Relaxed structures from a DFT study of these cases:
- tetrakis(dimethylamido)hafnium adsorbed on a full inhibitor layer of aniline (bound by aniline + OH* → C6H6N* + H2O; 2.7 per nm²), less one molecule per cell, on amorphous TiO2 with 4.1 OH per nm²
- the reaction O-H* + Hf(NMe2)4 → O-Hf(NMe2)3* + HNMe2 (Hf(NMe2)4 = tetrakis(dimethylamido)hafnium) at a full inhibitor layer of aniline (bound by aniline + OH* → C6H6N* + H2O; 2.7 per nm²), less one molecule per cell, on amorphous TiO2 with 4.1 OH per nm²
- the reaction [C6H5N]H* + Hf(NMe2)4 → [C6H5N]Hf(NMe2)3* + HNMe2 (Hf(NMe2)4 = tetrakis(dimethylamido)hafnium) at a full inhibitor layer of aniline (bound by aniline + OH* → C6H6N* + H2O; 2.7 per nm²), less one molecule per cell, on amorphous TiO2 with 4.1 OH per nm²
- the reaction [C6H5N]H* + Hf(NMe2)4 → [C6H5N]Hf(NMe2)3* + HNMe2 (Hf(NMe2)4 = tetrakis(dimethylamido)hafnium) at a full inhibitor layer of aniline (bound by aniline + OH* → C6H6N* + H2O; 2.7 per nm²) on amorphous TiO2 with 4.1 OH per nm²
- the reaction O-H* + Hf(NMe2)4 → O-Hf(NMe2)3* + HNMe2 (Hf(NMe2)4 = tetrakis(dimethylamido)hafnium) at a full inhibitor layer of aniline (bound by aniline + OH* → C6H6N* + H2O; 2.7 per nm²) on amorphous TiO2 with 4.1 OH per nm²
- tetrakis(dimethylamido)hafnium adsorbed on a full inhibitor layer of aniline (bound by aniline + OH* → C6H6N* + H2O; 2.7 per nm²) on amorphous TiO2 with 4.1 OH per nm²

They can include metastable forms and reference structures, such as a clean host or a free molecule. Learned potentials proposed many of the starting structures, and made any amorphous part.

A slab (C30H43HfN7O71Ti36), relaxed in r2SCAN+rVV10 with the first 47 atoms held:
188
Lattice="13 0 0 -6.5 11.2583 0 0 0 30" pbc="T T F"
O 7.145 3.862 6
O -3.152 5.491 6.403
O 4.19 3.112 6.476
O 3.922 0.177 6.751
Ti 8.773 4.061 6.781
O -2.293 8.465 6.923
O 9.6 2.466 7.042
Ti 5.65 3.967 7.07
Ti -2.344 6.75 7.475
Ti 3.905 1.723 7.724
O 5.365 5.664 7.66
Ti -2.189 10.043 7.885
O -0.652 6.258 7.987
Ti 9.406 1.253 8.396
O 8.118 4.448 8.43
O 4.618 8.38 8.356
O 4.009 11.092 8.418
O 5.609 2.754 8.466
O 7.615 0.843 8.588
O 2.293 1.978 8.579
O -0.467 9.516 8.633
O -3.709 9.711 8.83
Ti 5.281 6.845 9.042
O 4.681 0.531 9.054
O -3.212 6.684 9.059
O 7.301 7.459 9.077
O 1.489 4.777 9.332
O 6.505 10.214 9.357
Ti 4.756 9.804 9.48
Ti 6.247 1.338 9.596
Ti 8.244 5.801 9.605
Ti 0.101 5.889 9.558
Ti -5.105 9.102 9.731
O 9.809 2.031 9.945
O 3.756 6.204 9.909
Ti 1.299 1.832 10.098
Ti 0.307 9.35 10.187
O 2.165 9.78 10.227
O -0.526 1.768 10.281
O 6.402 5.481 10.282
O 0.693 7.411 10.531
Ti 2.87 4.807 10.566
O -1.097 5.112 10.661
O 4.293 3.589 10.766
O 5.373 8.192 10.752
O -0.17 11.157 10.923
O 1.778 0.325 10.963
O 6.788 2.518 11.132
Ti 10.988 1.445 11.213
O 8.917 5.057 11.163
O -1.381 8.99 11.22
O 1.797 3.083 11.342
O 4.364 10.761 11.276
Ti 5.843 4.195 11.392
O -4.383 8.759 11.416
Ti -2.439 4.938 11.848
Ti 2.635 10.185 11.978
O 1.945 5.529 12.1
O 10.619 3.039 12.204
O 8.72 0.76 12.28
O 4.675 5.551 12.288
Ti 1.509 7.306 12.305
Ti 5.037 7.497 12.346
O 3.11 8.152 12.331
Ti -2.806 8.604 12.286
O 0.919 9.371 12.429
O -2.378 6.782 12.49
Ti -0.733 10.47 12.592
Ti 2.145 0.055 12.72
O -2.674 10.633 12.689
Ti 7.418 1.894 12.883
O 6.784 6.95 12.91
O 11.933 1.182 13.136
Ti 1.808 3.351 13.22
O 6.316 3.838 13.299
O 6.217 0.744 13.512
O 5.466 8.919 13.48
O 2.093 1.606 13.589
O -5.587 10.281 13.552
O -2.168 4.78 13.807
O 0.572 6.971 13.935
O -1.212 9.102 13.864
Ti 5.444 10.768 13.906
Ti -1.526 2.967 13.951
O 0.225 3.632 14.002
Ti 4.689 4.927 14.048
O -3.751 8.215 14.011
Ti 7.327 8.271 13.97
O 3.496 10.429 14.005
H 0.352 6.038 14.091
O 3.217 3.94 14.217
Ti -2.833 6.507 14.356
O 8.164 2.534 14.525
O 4.161 6.626 14.492
O 8.543 5.757 14.693
Ti 7.477 4.363 14.969
Ti -0.486 8.391 15.299
O 10.707 2.417 15.432
O 1.271 9.101 15.433
O 5.88 5.105 15.521
O -1.598 6.909 15.604
O 6.751 7.85 15.643
Ti 2.884 9.785 15.624
H 0.388 2.077 15.687
N 5.906 10.835 15.759
Ti 5.118 7.075 16.016
H 5.698 9.884 16.08
O 4.087 8.608 16.204
Ti 8.961 2.171 16.339
H -1.183 10.523 16.414
C 0.78 1.462 16.482
H 2.294 6.674 16.541
C 0.367 0.132 16.602
H 10.706 0.346 16.612
O 8.143 3.963 16.599
N -1.231 9.542 16.685
N 9.703 0.226 16.8
H 10.122 4.97 17.028
H -1.355 4.069 17.181
H 1.988 3.041 17.275
C 1.687 2.004 17.382
H 8.136 6.269 17.373
H 0.108 6.032 17.46
C 2.241 6.16 17.495
O 7.654 1.741 17.556
C -5.589 10.607 17.633
C -2.282 4.349 17.692
N 4.657 6.236 17.698
H 7.124 9.564 17.712
H 0.929 10.436 17.667
H -1.868 7.3 17.939
C 1.01 5.801 18.019
C -1.514 9.416 18.029
C 3.037 10.686 17.969
N 9.977 3.15 18.099
H 5.427 5.782 18.195
C 3.428 5.858 18.19
H 11.728 1.982 18.343
H 6.967 7.234 18.29
C 1.786 10.134 18.253
C 2.195 1.23 18.421
C 7.806 6.525 18.378
H 5.245 0.249 18.463
C -4.694 11.156 18.536
H -2.018 4.944 18.575
C -1.812 8.163 18.591
H 5.112 10.745 18.552
Hf 7.934 3.352 18.726
C 4.137 10.323 18.764
C 10.86 2.321 18.922
H 8.613 7.078 18.877
C -1.481 10.533 18.885
H 2.891 1.662 19.13
N 7.43 5.343 19.138
C 0.916 5.137 19.239
H 10.327 1.46 19.318
C 1.646 9.206 19.284
H -4.286 10.534 19.324
C 3.322 5.155 19.404
H 0.673 8.775 19.482
H -0.049 4.862 19.646
H 11.239 2.905 19.77
C 3.986 9.41 19.789
C 2.083 4.809 19.92
H 4.229 4.901 19.943
C -2.04 8.037 19.952
C 2.741 8.836 20.047
H 7.341 0.64 20.118
C -1.714 10.394 20.243
H 6.047 6.423 20.33
C 6.922 5.763 20.438
H -2.261 7.057 20.363
H 4.849 9.133 20.383
N 8.077 2.553 20.592
H 2.63 8.096 20.831
C -1.99 9.146 20.794
H 4.823 0.012 20.88
C 7.829 1.166 20.939
H 2.029 4.274 20.862
H 6.621 4.905 21.043
H 7.677 6.333 21.002
H 8.764 0.631 21.166
H 9.005 4.27 21.393
C 8.726 3.253 21.685
H 7.186 1.088 21.827
H -2.165 9.039 21.857
H 9.643 2.73 21.994
H 8.077 3.325 22.57

A slab (C24H26N4O71Ti36), relaxed in r2SCAN+rVV10 with the first 47 atoms held:
161
Lattice="13 0 0 -6.5 11.2583 0 0 0 30" pbc="T T F"
O 7.145 3.862 6
O -3.152 5.491 6.403
O 4.19 3.112 6.476
O 3.922 0.177 6.751
Ti 8.773 4.061 6.781
O -2.293 8.465 6.923
O 9.6 2.466 7.042
Ti 5.65 3.967 7.07
Ti -2.344 6.75 7.475
Ti 3.905 1.723 7.724
O 5.365 5.664 7.66
Ti -2.189 10.043 7.885
O -0.652 6.258 7.987
Ti 9.406 1.253 8.396
O 8.118 4.448 8.43
O 4.618 8.38 8.356
O 4.009 11.092 8.418
O 5.609 2.754 8.466
O 7.615 0.843 8.588
O 2.293 1.978 8.579
O -0.467 9.516 8.633
O -3.709 9.711 8.83
Ti 5.281 6.845 9.042
O 4.681 0.531 9.054
O -3.212 6.684 9.059
O 7.301 7.459 9.077
O 1.489 4.777 9.332
O 6.505 10.214 9.357
Ti 4.756 9.804 9.48
Ti 6.247 1.338 9.596
Ti 8.244 5.801 9.605
Ti 0.101 5.889 9.558
Ti -5.105 9.102 9.731
O 9.809 2.031 9.945
O 3.756 6.204 9.909
Ti 1.299 1.832 10.098
Ti 0.307 9.35 10.187
O 2.165 9.78 10.227
O -0.526 1.768 10.281
O 6.402 5.481 10.282
O 0.693 7.411 10.531
Ti 2.87 4.807 10.566
O -1.097 5.112 10.661
O 4.293 3.589 10.766
O 5.373 8.192 10.752
O -0.17 11.157 10.923
O 1.778 0.325 10.963
O 6.787 2.57 11.066
Ti 10.988 1.425 11.201
O 8.907 5.046 11.16
O 1.806 3.086 11.335
O -1.384 8.978 11.275
O 4.393 10.726 11.283
Ti 5.811 4.249 11.434
O -4.369 8.734 11.411
Ti -2.45 4.952 11.842
Ti 2.66 10.142 11.962
O 1.956 5.521 12.101
O 8.773 0.734 12.156
O 10.692 3.052 12.155
O 4.689 5.59 12.348
Ti 1.507 7.3 12.302
O 3.122 8.137 12.347
Ti -2.836 8.579 12.333
Ti 5.058 7.508 12.366
O 0.933 9.358 12.433
O -2.429 6.763 12.545
Ti -0.752 10.42 12.618
Ti 2.134 0.066 12.727
Ti 7.455 1.854 12.687
O -2.704 10.607 12.725
O 6.798 6.983 12.993
O 11.935 1.193 13.12
Ti 1.837 3.383 13.203
O 6.32 3.873 13.307
O 6.267 0.739 13.473
O 2.094 1.634 13.576
O 5.423 8.927 13.552
O -5.601 10.289 13.553
O -2.243 4.743 13.801
Ti -1.493 2.99 13.896
O 0.222 3.684 13.944
O 0.5 6.908 13.871
Ti 5.426 10.793 13.93
H 0.272 5.971 13.991
O -1.176 9.161 13.953
O 3.455 10.493 14.021
O 8.355 2.601 14.146
O -3.8 8.165 14.067
Ti 7.284 8.315 14.066
O 3.233 3.974 14.208
Ti 4.735 4.939 14.161
Ti -2.934 6.438 14.43
O 4.233 6.649 14.608
H 7.116 0.402 14.94
Ti 7.463 4.182 15.034
O 8.533 5.614 15.005
Ti -0.44 8.279 15.327
O 10.733 2.401 15.404
O 1.336 8.894 15.434
O 7.827 0.35 15.613
H 0.573 2.078 15.59
O 5.873 4.777 15.632
O -1.633 6.842 15.575
Ti 2.687 10.034 15.625
O 6.694 7.902 15.741
N 5.886 10.945 15.75
Ti 9.006 1.893 15.865
Ti 4.96 7.431 16.103
H 5.493 10.083 16.145
O 3.989 8.931 16.341
C 0.805 1.526 16.487
H 2.236 6.856 16.549
O 8.095 3.235 16.55
C 0.255 0.255 16.675
H -0.705 10.259 16.742
N -1.05 9.305 16.849
N 9.818 0.337 17.019
H 10.821 0.504 16.958
H 2.057 3.069 17.282
C 1.646 2.078 17.441
H 0.041 6.192 17.46
C 2.181 6.328 17.497
N 4.595 6.391 17.673
H -2.256 7.118 17.796
C -5.936 10.807 17.85
H 1.217 10.126 17.858
C 0.948 5.958 18.01
H 6.644 9.818 18.003
H 5.369 5.92 18.129
C -1.65 9.162 18.087
C 3.364 6.015 18.187
C 3.003 11.243 18.357
C -2.239 7.951 18.487
C 1.952 1.37 18.599
C 1.893 10.446 18.646
H -1.215 11.181 18.697
C 1.407 0.105 18.797
C -1.658 10.236 18.995
H 11.223 0.979 19.175
C 0.853 5.268 19.214
H 2.611 1.805 19.341
C 10.354 0.369 19.398
C 3.261 5.301 19.391
H -0.114 4.982 19.607
H -4.848 10.796 19.686
C -2.792 7.825 19.751
C 2.02 4.939 19.894
H 4.166 5.046 19.933
C 1.655 10.02 19.947
H -3.24 6.881 20.038
H 0.801 9.383 20.145
C -2.201 10.092 20.26
C -2.772 8.886 20.653
C 3.603 11.207 20.695
H 1.965 4.393 20.829
H -2.179 10.933 20.946
C 2.506 10.398 20.976
H 10.777 0.248 21.489
H -3.194 8.773 21.643
H 2.322 10.06 21.988

A slab (C32H50HfN8O71Ti36), relaxed in r2SCAN+rVV10 with the first 47 atoms held:
198
Lattice="13 0 0 -6.5 11.2583 0 0 0 30" pbc="T T F"
O 7.145 3.862 6
O -3.152 5.491 6.403
O 4.19 3.112 6.476
O 3.922 0.177 6.751
Ti 8.773 4.061 6.781
O -2.293 8.465 6.923
O 9.6 2.466 7.042
Ti 5.65 3.967 7.069
Ti -2.344 6.75 7.475
Ti 3.905 1.723 7.724
O 5.365 5.664 7.66
Ti -2.189 10.043 7.885
O -0.652 6.258 7.987
Ti 9.406 1.253 8.396
O 8.118 4.448 8.43
O 4.618 8.38 8.356
O 4.009 11.092 8.418
O 5.609 2.754 8.466
O 7.615 0.843 8.588
O 2.293 1.978 8.579
O -0.467 9.516 8.633
O -3.709 9.711 8.83
Ti 5.281 6.845 9.042
O 4.681 0.531 9.054
O -3.212 6.684 9.059
O 7.301 7.459 9.077
O 1.489 4.777 9.332
O 6.505 10.214 9.357
Ti 4.756 9.804 9.48
Ti 6.247 1.338 9.596
Ti 8.244 5.801 9.605
Ti 0.101 5.889 9.558
Ti -5.105 9.102 9.731
O 9.809 2.031 9.945
O 3.756 6.204 9.909
Ti 1.299 1.832 10.098
Ti 0.307 9.35 10.187
O 2.165 9.78 10.227
O -0.526 1.768 10.281
O 6.402 5.481 10.282
O 0.693 7.411 10.531
Ti 2.87 4.807 10.566
O -1.097 5.112 10.661
O 4.293 3.589 10.766
O 5.373 8.192 10.752
O -0.17 11.157 10.923
O 1.778 0.325 10.963
O 6.795 2.582 11.052
Ti 10.99 1.42 11.201
O 8.909 5.054 11.163
O 1.802 3.094 11.326
O 4.393 10.724 11.271
Ti 5.808 4.254 11.432
O -4.41 8.709 11.411
O -1.352 8.97 11.351
Ti -2.445 4.945 11.841
Ti 2.669 10.142 11.956
O 1.96 5.526 12.104
O 8.785 0.725 12.152
O 10.698 3.047 12.154
O 4.689 5.602 12.339
Ti 1.52 7.309 12.299
O 3.132 8.148 12.347
Ti -2.886 8.557 12.31
Ti 5.072 7.52 12.374
O 0.947 9.355 12.442
O -2.403 6.766 12.533
Ti 2.153 0.052 12.729
Ti 7.461 1.853 12.66
Ti -0.741 10.404 12.662
O -2.701 10.526 12.772
O 6.803 6.977 12.991
O 11.951 1.188 13.12
Ti 1.862 3.388 13.196
O 6.319 3.888 13.302
O 6.254 0.778 13.44
O 2.16 1.635 13.527
O 5.451 8.941 13.55
O -5.591 10.302 13.568
O -2.185 4.754 13.786
Ti -1.458 2.984 13.884
O 0.256 3.675 13.949
O 0.504 6.925 13.874
H 0.229 5.996 13.957
O -3.756 8.176 14.048
Ti 5.448 10.803 13.977
O 8.382 2.62 14.105
Ti 7.295 8.306 14.072
O 3.518 10.553 14.061
O 3.257 3.986 14.198
Ti 4.744 4.969 14.155
O -0.989 9.365 14.208
Ti -2.882 6.444 14.422
O 4.231 6.682 14.594
H 7.111 0.377 14.956
Ti 7.468 4.21 14.987
O 8.567 5.615 14.964
O 10.755 2.453 15.402
Ti -0.298 8.254 15.397
O 1.506 8.811 15.445
O 7.849 0.345 15.596
O 5.888 4.833 15.626
O -1.595 6.856 15.56
O 6.73 7.853 15.719
Ti 2.749 10.043 15.673
Ti 9.016 1.915 15.798
N 6.01 11.022 15.798
H 0.434 2.269 15.967
H 2.296 6.391 16.107
Ti 4.948 7.422 16.116
C 0.765 0.175 16.285
C 1.144 1.515 16.28
O 4.117 9.03 16.334
H 5.703 10.165 16.27
O 8.081 3.26 16.49
H 2.71 2.931 16.634
H 0.26 5.104 16.567
C 2.424 1.887 16.672
H -5.139 9.443 16.84
C -4.831 10.479 16.769
H 10.884 0.442 16.881
N 9.867 0.387 16.987
C 2.263 5.737 16.972
C 3.332 0.932 17.105
N -0.732 9.043 17.117
H -0.62 10.054 17.07
C 1.105 5.025 17.245
C -3.563 10.858 17.172
H 4.329 1.233 17.413
H -2.892 10.098 17.542
H 8.948 5.491 17.638
H 8.218 7.115 17.635
N 4.492 6.495 17.679
C 3.384 5.668 17.831
H 6.581 5.41 17.866
H -1.069 6.535 17.926
H 7.482 0.095 18.164
C 8.396 6.224 18.235
H 2.429 7.981 18.192
C 9.498 0.83 18.272
C 1.009 4.225 18.38
C -1.023 8.632 18.401
H 0.095 3.684 18.594
H 11.429 1.68 18.683
N 7.111 5.666 18.7
C -1.171 7.271 18.712
C 8.206 0.622 18.774
H 7.894 3.694 18.811
H 6.61 10.825 18.844
C 3.295 4.777 18.919
H 4.972 10.135 18.947
C 10.428 1.516 19.07
H 9.009 6.49 19.094
C 2.121 4.093 19.202
C 2.33 8.342 19.213
H 2.075 9.411 19.174
H -1.098 10.626 19.213
C 7.363 4.414 19.436
H -4.454 9.42 19.425
C -1.182 9.568 19.44
C 5.949 10.173 19.43
H 4.159 4.643 19.567
Hf 5.313 7.177 19.602
N 6.509 8.836 19.554
H 1.471 7.833 19.675
H 6.421 3.98 19.772
C 7.872 1.057 20.048
C -1.429 6.871 20.012
N 3.543 8.13 19.967
H 2.085 3.436 20.064
C 7.849 8.915 20.107
H -1.518 5.811 20.227
C 10.085 1.939 20.344
H 7.97 4.63 20.314
H 8.26 7.927 20.318
H 6.875 0.868 20.429
H 5.819 10.648 20.415
C -1.449 9.156 20.735
C 8.807 1.707 20.844
H 10.824 2.447 20.954
C -1.567 7.803 21.037
H -5.146 9.48 21.052
H 3.283 9.86 21.157
C 3.425 8.774 21.266
N 5.413 6.178 21.399
H -1.564 9.899 21.517
H 3.346 5.848 21.572
H 7.486 6.446 21.674
H 8.543 2.032 21.842
H 2.56 8.388 21.829
H 4.32 8.61 21.873
C 4.269 5.664 22.123
H -1.76 7.481 22.052
C 6.614 6.037 22.191
H 4.352 4.578 22.298
H 6.836 4.982 22.423
H 4.173 6.139 23.112
H 6.526 6.564 23.153

A slab (C30H43HfN7O71Ti36), relaxed in r2SCAN+rVV10 with the first 47 atoms held:
188
Lattice="13 0 0 -6.5 11.2583 0 0 0 30" pbc="T T F"
O 7.145 3.862 6
O -3.152 5.491 6.403
O 4.19 3.112 6.476
O 3.922 0.177 6.751
Ti 8.773 4.061 6.781
O -2.293 8.465 6.923
O 9.6 2.466 7.042
Ti 5.65 3.967 7.07
Ti -2.344 6.75 7.475
Ti 3.905 1.723 7.724
O 5.365 5.664 7.66
Ti -2.189 10.043 7.885
O -0.652 6.258 7.987
Ti 9.406 1.253 8.396
O 8.118 4.448 8.43
O 4.618 8.38 8.356
O 4.009 11.092 8.418
O 5.609 2.754 8.466
O 7.615 0.843 8.588
O 2.293 1.978 8.579
O -0.467 9.516 8.633
O -3.709 9.711 8.83
Ti 5.281 6.845 9.042
O 4.681 0.531 9.054
O -3.212 6.684 9.059
O 7.301 7.459 9.077
O 1.489 4.777 9.332
O 6.505 10.214 9.357
Ti 4.756 9.804 9.48
Ti 6.247 1.338 9.596
Ti 8.244 5.801 9.605
Ti 0.101 5.889 9.558
Ti -5.105 9.102 9.731
O 9.809 2.031 9.945
O 3.756 6.204 9.909
Ti 1.299 1.832 10.098
Ti 0.307 9.35 10.187
O 2.165 9.78 10.227
O -0.526 1.768 10.281
O 6.402 5.481 10.282
O 0.693 7.411 10.531
Ti 2.87 4.807 10.566
O -1.097 5.112 10.661
O 4.293 3.589 10.766
O 5.373 8.192 10.752
O -0.17 11.157 10.923
O 1.778 0.325 10.963
O 6.783 2.578 11.064
Ti 10.989 1.423 11.201
O 8.917 5.052 11.161
O 1.808 3.089 11.332
O -1.348 8.962 11.341
O 4.393 10.727 11.273
Ti 5.805 4.262 11.45
O -4.412 8.677 11.399
Ti -2.441 4.946 11.845
Ti 2.668 10.131 11.953
O 1.948 5.524 12.103
O 8.784 0.711 12.166
O 10.693 3.052 12.165
Ti 1.5 7.303 12.296
Ti -2.884 8.551 12.294
O 4.661 5.573 12.367
Ti 5.052 7.494 12.355
O 3.117 8.13 12.36
O 0.945 9.352 12.436
O -2.407 6.761 12.535
Ti 2.169 0.071 12.725
Ti 7.458 1.847 12.669
Ti -0.739 10.399 12.663
O -2.7 10.516 12.758
O 6.776 6.935 12.952
O 11.947 1.188 13.108
Ti 1.887 3.396 13.21
O 6.359 3.895 13.318
O 6.262 0.769 13.454
O 2.185 1.645 13.543
O 5.44 8.946 13.469
O -5.61 10.299 13.472
O -2.161 4.766 13.808
O 0.44 6.916 13.843
Ti -1.445 2.99 13.883
O 0.268 3.664 13.937
H 0.162 5.986 13.9
Ti 5.473 10.788 13.917
O -3.772 8.172 14.023
Ti 7.271 8.293 13.994
O 8.387 2.573 14.135
O 3.538 10.517 14.081
O 3.259 4.031 14.224
Ti 4.777 4.98 14.205
O -0.981 9.371 14.202
Ti -2.917 6.454 14.419
O 4.36 6.68 14.696
H 7.161 0.31 14.967
Ti 7.495 4.161 15.027
O 8.56 5.596 14.987
O 10.784 2.426 15.4
Ti -0.3 8.254 15.401
O 1.513 8.79 15.402
O 7.879 0.281 15.63
O -1.68 6.956 15.581
O 6.705 7.906 15.62
O 5.92 4.728 15.685
H 1.984 6.244 15.748
Ti 2.785 9.985 15.665
N 6.07 10.963 15.744
Ti 9.059 1.865 15.809
H -4.573 9.686 15.992
C 0.81 0.275 16.118
H -0.27 5.251 16.091
H 5.968 10.025 16.139
C -4.523 10.754 16.164
Ti 4.984 7.358 16.327
C 3.21 0.077 16.413
C 0.908 1.635 16.399
H 0.011 2.241 16.404
O 4.103 8.917 16.434
H -2.41 10.704 16.399
O 8.159 3.195 16.536
C 3.302 1.443 16.652
C 2.147 2.209 16.66
C 1.725 5.758 16.682
H 10.952 0.335 16.815
H 4.266 1.912 16.824
H 2.207 3.27 16.844
C 0.469 5.202 16.879
N 9.937 0.328 16.973
H -0.297 10.104 17.014
N -0.665 9.156 17.084
H 8.206 7.285 17.321
N 3.99 6.169 17.536
C 2.722 5.639 17.67
H 7.138 9.387 17.839
H 7.493 5.759 17.853
C 0.129 4.571 18.074
H -1.427 6.826 18.095
C 7.632 6.809 18.122
H 7.538 0.249 18.154
H 5.797 3.953 18.189
H -0.863 4.156 18.211
C 9.666 0.492 18.344
N 6.335 7.481 18.296
C -1.267 8.957 18.309
C 6.553 8.896 18.623
C -1.626 7.67 18.74
H 5.601 9.416 18.742
C 8.355 0.439 18.838
C 2.376 4.933 18.847
H -1.286 11.048 18.835
H 11.731 0.8 18.865
H 8.22 6.862 19.044
C 1.097 4.44 19.06
C 10.713 0.746 19.242
H 7.15 3.448 19.208
C 6.077 3.682 19.214
C -1.53 10.042 19.166
Hf 4.889 6.404 19.35
H 2.216 7.938 19.417
H 5.535 2.759 19.472
H 3.141 4.692 19.592
H 7.13 8.996 19.552
H 0.875 3.911 19.98
C -2.203 7.483 19.986
N 5.767 4.758 20.146
C 8.105 0.636 20.188
H 2.791 9.411 20.22
H -2.453 6.476 20.304
C 2.673 8.327 20.332
C -2.118 9.843 20.405
H 7.085 0.576 20.55
C 10.451 0.939 20.591
N 3.95 7.683 20.582
C -2.456 8.562 20.83
H -2.316 10.698 21.042
C 9.147 0.888 21.073
H 1.964 8.151 21.154
H 11.274 1.134 21.269
C 6.138 4.418 21.5
H 7.216 4.215 21.583
H 4.767 9.278 21.701
H 5.612 3.517 21.849
C 4.615 8.19 21.763
H -2.903 8.407 21.804
H 5.604 7.728 21.883
H 8.946 1.038 22.127
H 5.892 5.231 22.188
H 4.043 7.984 22.679

A slab (C26H45HfN7O72Ti36), relaxed in r2SCAN+rVV10 with the first 47 atoms held:
187
Lattice="13 0 0 -6.5 11.2583 0 0 0 30" pbc="T T F"
O 7.145 3.862 6
O -3.152 5.491 6.403
O 4.19 3.112 6.476
O 3.922 0.177 6.751
Ti 8.773 4.061 6.781
O -2.293 8.465 6.923
O 9.6 2.466 7.042
Ti 5.65 3.967 7.07
Ti -2.344 6.75 7.475
Ti 3.905 1.723 7.724
O 5.365 5.664 7.66
Ti -2.189 10.043 7.885
O -0.652 6.258 7.987
Ti 9.406 1.253 8.396
O 8.118 4.448 8.43
O 4.618 8.38 8.356
O 4.009 11.092 8.418
O 5.609 2.754 8.466
O 7.615 0.843 8.588
O 2.293 1.978 8.579
O -0.467 9.516 8.633
O -3.709 9.711 8.83
Ti 5.281 6.845 9.042
O 4.681 0.531 9.054
O -3.212 6.684 9.059
O 7.301 7.459 9.077
O 1.489 4.777 9.332
O 6.505 10.214 9.357
Ti 4.756 9.804 9.48
Ti 6.247 1.338 9.596
Ti 8.244 5.801 9.605
Ti 0.101 5.889 9.558
Ti -5.105 9.102 9.731
O 9.809 2.031 9.945
O 3.756 6.204 9.909
Ti 1.299 1.832 10.098
Ti 0.307 9.35 10.187
O 2.165 9.78 10.227
O -0.526 1.768 10.281
O 6.402 5.481 10.282
O 0.693 7.411 10.531
Ti 2.87 4.807 10.566
O -1.097 5.112 10.661
O 4.293 3.589 10.766
O 5.373 8.192 10.752
O -0.17 11.157 10.923
O 1.778 0.325 10.963
O 6.802 2.562 11.097
Ti 10.981 1.417 11.195
O 8.879 5.035 11.158
O 1.807 3.087 11.336
O -1.357 8.972 11.29
O 4.405 10.711 11.279
Ti 5.817 4.224 11.423
O -4.362 8.775 11.426
Ti -2.466 4.957 11.817
Ti 2.666 10.158 11.949
O 10.707 3.054 12.113
O 1.945 5.529 12.09
O 8.831 0.743 12.157
O 4.662 5.599 12.303
Ti 1.534 7.31 12.281
O 3.131 8.152 12.296
Ti -2.806 8.596 12.332
Ti 5.044 7.505 12.351
O -2.444 6.772 12.508
O 0.948 9.358 12.46
Ti 2.153 0.054 12.719
Ti 7.53 1.875 12.743
Ti -0.711 10.447 12.668
O -2.667 10.634 12.723
O 6.79 6.954 12.977
O 11.889 1.18 13.133
Ti 1.812 3.368 13.211
O 6.21 3.863 13.33
O 6.37 0.709 13.536
O 5.438 8.94 13.504
O -5.619 10.3 13.549
O 2.094 1.62 13.557
O -2.267 4.741 13.741
Ti -1.525 3.007 13.867
O 0.188 3.688 13.919
O 0.624 6.927 13.927
Ti 5.435 10.787 13.919
H 0.35 6 14.03
Ti 7.301 8.31 14.001
O -1.192 9.162 13.997
O 8.406 2.716 14.099
Ti 4.667 4.996 14.106
O -3.797 8.168 14.063
O 3.489 10.485 14.052
O 3.18 4.003 14.221
Ti -2.928 6.425 14.405
O 4.127 6.736 14.501
Ti 7.387 4.242 14.964
O 8.592 5.573 15.063
H 7.186 0.501 15.243
Ti -0.346 8.217 15.28
O 10.701 2.541 15.42
O -1.54 6.748 15.436
O 5.843 5.113 15.532
O 1.326 9.006 15.545
O 6.705 7.942 15.687
Ti 2.762 10.07 15.682
O 7.984 0.454 15.8
N 5.975 11.067 15.781
Ti 4.983 7.358 16.002
Ti 9.065 2.041 16.116
C 0.688 0.42 16.198
H -0.08 2.422 16.226
H 5.929 10.124 16.181
O 4.038 8.903 16.283
H -4.769 9.81 16.336
C 0.789 1.797 16.38
O 7.685 3.204 16.417
H 2.222 6.712 16.429
C -4.685 10.885 16.433
H 11.084 0.31 16.517
H -3.437 8.255 16.476
C 3.024 0.199 16.803
O 10.111 0.328 16.814
C 1.994 2.369 16.767
H 2.052 3.442 16.907
C 3.12 1.578 16.964
H -2.615 10.818 16.967
N -0.898 8.682 17.106
H 4.061 2.034 17.25
H 0.037 5.959 17.307
C 2.168 6.199 17.385
C -3.192 7.988 17.495
H -2.025 4.113 17.639
N 4.567 6.429 17.648
H -0.073 8.933 17.639
H -1.303 2.513 17.845
C 0.942 5.774 17.878
H 7.831 7.333 17.938
C -1.883 8.198 17.953
H 0.28 10.787 18.048
N 9.584 2.564 18.144
C 3.35 5.973 18.116
H 5.348 6.012 18.145
C 10.924 3.185 18.222
C -4.171 7.482 18.336
H 6.463 9.578 18.325
H 8.629 4.444 18.383
H 4.754 9.355 18.689
H 1.589 8.411 18.838
H 7.422 0.93 18.869
H 7.648 3.056 18.859
C 8.659 3.459 18.858
H 1.082 0.338 18.991
C 0.803 11.097 18.96
Hf 10.066 0.585 19.103
C 0.857 5.112 19.1
C 5.673 9.83 19.052
N 2.094 10.457 19.144
N 12.011 0.008 19.181
H -1.851 3.438 19.264
C 3.254 5.272 19.33
C -1.604 7.897 19.298
H 0.165 1.731 19.55
H -0.105 4.81 19.492
C 0.236 0.643 19.618
C 2.019 9.086 19.59
C -3.881 7.181 19.663
H -0.597 8.039 19.672
C 2.024 4.855 19.813
H 3.015 8.701 19.817
H 0.132 10.926 19.815
H 8.995 3.58 19.892
H 4.158 5.074 19.897
H 5.952 9.351 20.003
C -2.59 7.398 20.136
H 8.352 6.791 20.321
H 1.413 8.999 20.504
H 0.482 0.38 20.658
H 1.977 4.326 20.758
N 9.825 1.364 20.994
H -1.248 2.213 21.129
H -2.343 7.172 21.167
H 7.89 0.618 21.349
C 10.804 2.191 21.669
C 8.617 1.301 21.789
H 10.458 3.233 21.786
H 8.137 2.288 21.893
H 11.014 1.812 22.68
H 8.833 0.945 22.807
